Relaxed structures: Pnma SrRuO3(010) on Ibam SiS2(010)

1 cell of SrRuO3(010) on 1 of SiS2(010), with [100] along [001]; the film is strained by +0.2% and −0.1% in the plane and +0.0% along its normal. The learned potential PET-MAD placed the film on the substrate, for up to three pairs of terminations. DFT then relaxed up to 6 Å on each side of the interface, with the rest of the substrate held and the rest of the film rigid, and the same atoms of each slab alone.

The interface (18 O, 6 Ru, 16 S, 8 Si and 6 Sr atoms), relaxed in r2SCAN+rVV10:
54
Lattice="5.5245 0 0 0 5.5796 0 0 0 43.2" pbc="T T F"
S 2.76 1.646 7.247
S 5.522 3.941 7.251
Si 1.379 2.792 8.401
Si 4.141 2.793 8.401
S 5.522 1.631 9.537
S 2.759 3.947 9.543
S 2.762 1.167 12.111
S 0 4.412 12.111
Si 1.381 0 13.239
Si 4.143 0 13.239
S 0 1.167 14.368
S 2.762 4.412 14.368
S 2.762 1.623 16.858
S 0 3.957 16.858
Si 1.381 2.79 17.986
Si 4.143 2.79 17.986
S 0 1.623 19.114
S 2.762 3.957 19.114
S 2.755 1.133 21.578
S 5.517 4.447 21.58
Si 1.372 0.004 22.735
Si 4.134 5.579 22.735
S 5.513 1.289 23.775
S 2.75 4.295 23.776
O 1.533 2.65 26.014
O 4.296 2.922 26.015
Ru 0.001 1.405 26.129
Ru 2.763 4.168 26.128
O 4.05 0.095 26.405
O 1.287 5.478 26.404
Sr 2.682 1.383 28.008
Sr 5.444 4.189 28.008
O 0.036 1.71 28.113
O 2.798 3.861 28.113
O 3.984 0.17 29.826
O 1.221 5.402 29.826
Ru 0.015 1.379 30.036
Ru 2.777 4.192 30.036
O 1.554 2.625 30.285
O 4.316 2.946 30.284
O 5.522 1.082 31.978
Sr 2.904 1.409 31.978
Sr 0.141 4.162 31.978
O 2.76 4.489 31.978
O 1.561 2.623 33.714
O 4.323 2.948 33.714
Ru 0.018 1.391 33.939
Ru 2.78 4.18 33.939
O 4 0.158 34.164
O 1.238 5.413 34.164
Sr 2.657 1.372 35.9
O 0.038 1.699 35.9
O 2.8 3.872 35.9
Sr 5.419 4.199 35.9

The slab of Ibam SiS2(010) alone (16 S and 8 Si atoms), relaxed in r2SCAN+rVV10:
24
Lattice="5.5245 0 0 0 5.5796 0 0 0 30.24" pbc="T T F"
S 2.76 1.646 6.754
S 5.522 3.941 6.758
Si 1.379 2.792 7.908
Si 4.141 2.793 7.908
S 5.522 1.631 9.044
S 2.759 3.947 9.05
S 2.762 1.167 11.618
S 0 4.412 11.618
Si 1.381 0 12.746
Si 4.143 0 12.746
S 0 1.167 13.875
S 2.762 4.412 13.875
S 2.762 1.623 16.365
S 0 3.957 16.365
Si 1.381 2.79 17.493
Si 4.143 2.79 17.493
S 0 1.623 18.621
S 2.762 3.957 18.621
S 2.766 1.159 21.194
S 0.004 4.423 21.192
Si 1.385 0.001 22.333
Si 4.146 0 22.332
S 0.003 1.147 23.486
S 2.766 4.432 23.484

The strained slab of Pnma SrRuO3(010) alone (18 O, 6 Ru and 6 Sr atoms), relaxed in r2SCAN+rVV10:
30
Lattice="5.5245 0 0 0 5.5796 0 0 0 23.04" pbc="T T F"
O 1.471 2.691 6.559
O 4.233 2.88 6.56
Ru 5.508 1.441 6.835
Ru 2.746 4.13 6.835
O 4.057 0.076 6.995
O 1.295 5.495 6.994
Sr 2.671 1.356 8.63
Sr 5.433 4.214 8.63
O 0.038 1.757 8.738
O 2.8 3.814 8.738
O 3.989 0.16 10.424
O 1.227 5.411 10.424
Ru 0.011 1.379 10.683
Ru 2.773 4.192 10.683
O 1.554 2.623 10.911
O 4.316 2.948 10.911
O 5.516 1.082 12.613
Sr 2.898 1.409 12.613
Sr 0.135 4.162 12.613
O 2.754 4.489 12.613
O 1.555 2.623 14.349
O 4.317 2.947 14.349
Ru 0.012 1.391 14.574
Ru 2.774 4.18 14.574
O 3.994 0.158 14.8
O 1.231 5.413 14.8
Sr 2.651 1.372 16.535
O 0.032 1.699 16.535
O 2.794 3.872 16.535
Sr 5.413 4.199 16.535

The interface (18 O, 6 Ru, 16 S, 8 Si and 6 Sr atoms), relaxed in r2SCAN+rVV10:
54
Lattice="5.5245 0 0 0 5.5796 0 0 0 43.2" pbc="T T F"
S 2.76 1.646 6.704
S 5.522 3.941 6.708
Si 1.379 2.792 7.858
Si 4.141 2.793 7.858
S 5.522 1.631 8.994
S 2.759 3.947 9
S 2.762 1.167 11.568
S 0 4.412 11.568
Si 1.381 0 12.697
Si 4.143 0 12.697
S 0 1.167 13.825
S 2.762 4.412 13.825
S 2.762 1.623 16.315
S 0 3.957 16.315
Si 1.381 2.79 17.443
Si 4.143 2.79 17.443
S 0 1.623 18.572
S 2.762 3.957 18.572
S 2.769 1.166 21.04
S 0.008 4.414 21.041
Si 1.388 0.001 22.169
Si 4.151 0.001 22.169
S 0.008 1.193 23.294
S 2.77 4.388 23.296
O 2.954 1.665 26.414
O 0.192 4.076 26.415
Sr 0.076 1.519 26.567
Sr 2.839 4.224 26.569
O 1.375 0.264 28.212
O 4.138 5.479 28.213
Ru 2.94 1.474 28.366
Ru 0.177 4.268 28.366
O 4.514 2.681 28.554
O 1.752 3.062 28.555
O 2.927 1.227 30.364
Sr 0.293 1.488 30.375
Sr 3.055 4.256 30.376
O 0.165 4.517 30.364
O 4.477 2.71 32.077
O 1.715 3.034 32.077
Ru 2.934 1.477 32.302
Ru 0.172 4.267 32.302
O 1.392 0.244 32.527
O 4.154 5.5 32.527
Sr 0.049 1.458 34.263
O 2.955 1.785 34.263
O 0.192 3.958 34.263
Sr 2.811 4.285 34.263
O 1.392 0.244 35.999
O 4.154 5.5 35.999
Ru 2.934 1.477 36.224
Ru 0.172 4.267 36.224
O 4.477 2.71 36.449
O 1.715 3.034 36.449

The strained slab of Pnma SrRuO3(010) alone (18 O, 6 Ru and 6 Sr atoms), relaxed in r2SCAN+rVV10:
30
Lattice="5.5245 0 0 0 5.5796 0 0 0 23.04" pbc="T T F"
O 2.961 1.672 6.476
O 0.199 4.074 6.476
Sr 0.07 1.533 6.679
Sr 2.832 4.213 6.678
O 1.386 0.26 8.277
O 4.149 5.486 8.278
Ru 2.943 1.475 8.447
Ru 0.18 4.271 8.447
O 4.514 2.687 8.633
O 1.752 3.059 8.633
O 2.932 1.219 10.446
O 0.17 4.527 10.446
Sr 0.301 1.49 10.458
Sr 3.063 4.256 10.458
O 4.487 2.711 12.163
O 1.725 3.035 12.163
Ru 2.944 1.478 12.388
Ru 0.182 4.268 12.388
O 1.402 0.245 12.613
O 4.164 5.501 12.613
Sr 0.059 1.46 14.349
O 2.965 1.786 14.349
O 0.202 3.96 14.349
Sr 2.821 4.286 14.349
O 1.402 0.245 16.085
O 4.164 5.501 16.085
Ru 2.944 1.478 16.31
Ru 0.182 4.268 16.31
O 4.487 2.711 16.535
O 1.725 3.035 16.535
